Relaxed structures: Ru(0001) on TaC(001) (rock salt structure)

The metal film is strained to fit the substrate, and the learned potential PET-MAD placed it. DFT then relaxed the substrate's upper half and the film's two nearest planes, with the rest of the film rigid.

The substrate's slab alone (28 C and 28 Ta atoms), relaxed in r2SCAN+rVV10:
56
Lattice="3.1496 3.1496 0 -9.4489 12.5986 0 0 0 26.4136" pbc="T T F"
C 1.574 1.574 5.5
C -1.576 4.723 5.5
C 1.574 4.723 5.5
C -4.726 7.873 5.5
C -1.576 7.873 5.5
C -7.875 11.023 5.5
C -4.726 11.023 5.5
Ta -0.001 3.149 5.703
Ta 3.149 3.149 5.703
Ta -3.15 6.298 5.703
Ta -0.001 6.298 5.703
Ta -6.3 9.448 5.703
Ta -3.15 9.448 5.703
Ta -6.3 12.598 5.703
C 0 0 7.799
Ta 1.575 1.575 7.799
C 0 3.15 7.799
Ta -1.575 4.724 7.799
Ta 1.575 4.724 7.799
C -3.15 6.299 7.799
C 0 6.299 7.799
Ta -4.724 7.874 7.799
Ta -1.575 7.874 7.799
C -6.299 9.449 7.799
C -3.15 9.449 7.799
Ta -7.874 11.024 7.799
Ta -4.724 11.024 7.799
C -6.299 12.599 7.799
Ta 0 3.147 9.946
Ta 3.149 3.147 9.946
Ta -3.15 6.297 9.946
Ta 0 6.297 9.946
Ta -6.3 9.447 9.946
Ta -3.15 9.447 9.946
Ta -6.3 12.596 9.946
C 1.575 1.573 10.056
C -1.575 4.722 10.056
C 1.575 4.722 10.056
C -4.725 7.872 10.056
C -1.575 7.872 10.056
C -7.874 11.021 10.056
C -4.725 11.021 10.056
Ta 1.574 1.572 12.108
Ta -1.575 4.722 12.108
Ta 1.574 4.722 12.108
Ta -4.725 7.872 12.108
Ta -1.575 7.872 12.108
Ta -7.874 11.021 12.108
Ta -4.725 11.021 12.108
C 0 3.147 12.297
C 3.149 3.147 12.297
C -3.15 6.297 12.297
C -0.001 6.297 12.297
C -6.3 9.447 12.297
C -3.15 9.447 12.297
C -6.3 12.596 12.297

The strained film alone (44 Ru atoms), relaxed in r2SCAN+rVV10:
44
Lattice="3.1496 3.1496 0 -9.4489 12.5986 0 0 0 26.4136" pbc="T T F"
Ru 1.322 2.063 14.698
Ru -0.682 4.068 14.698
Ru 1.895 4.64 14.698
Ru -2.686 6.072 14.698
Ru -0.109 6.645 14.698
Ru -4.69 8.076 14.698
Ru -2.113 8.649 14.698
Ru -6.695 10.081 14.698
Ru -4.118 10.653 14.698
Ru -8.699 12.085 14.698
Ru -6.122 12.658 14.698
Ru 0.243 0.984 16.746
Ru -1.762 2.988 16.746
Ru 0.815 3.561 16.746
Ru -1.189 5.565 16.746
Ru -3.193 7.57 16.746
Ru -0.616 8.142 16.746
Ru -5.197 9.574 16.746
Ru -2.62 10.146 16.746
Ru -7.202 11.578 16.746
Ru -4.625 12.151 16.746
Ru -6.629 14.155 16.746
Ru 1.333 2.074 18.872
Ru -0.671 4.078 18.872
Ru 1.906 4.651 18.872
Ru -2.675 6.082 18.872
Ru -0.098 6.655 18.872
Ru -4.68 8.087 18.872
Ru -2.103 8.659 18.872
Ru -6.684 10.091 18.872
Ru -4.107 10.664 18.872
Ru -8.688 12.095 18.872
Ru -6.111 12.668 18.872
Ru 0.283 1.024 20.999
Ru -1.721 3.028 20.999
Ru 0.856 3.601 20.999
Ru -3.725 5.032 20.999
Ru -1.148 5.605 20.999
Ru -3.153 7.609 20.999
Ru -5.157 9.614 20.999
Ru -2.58 10.186 20.999
Ru -7.161 11.618 20.999
Ru -4.584 12.191 20.999
Ru -6.589 14.195 20.999
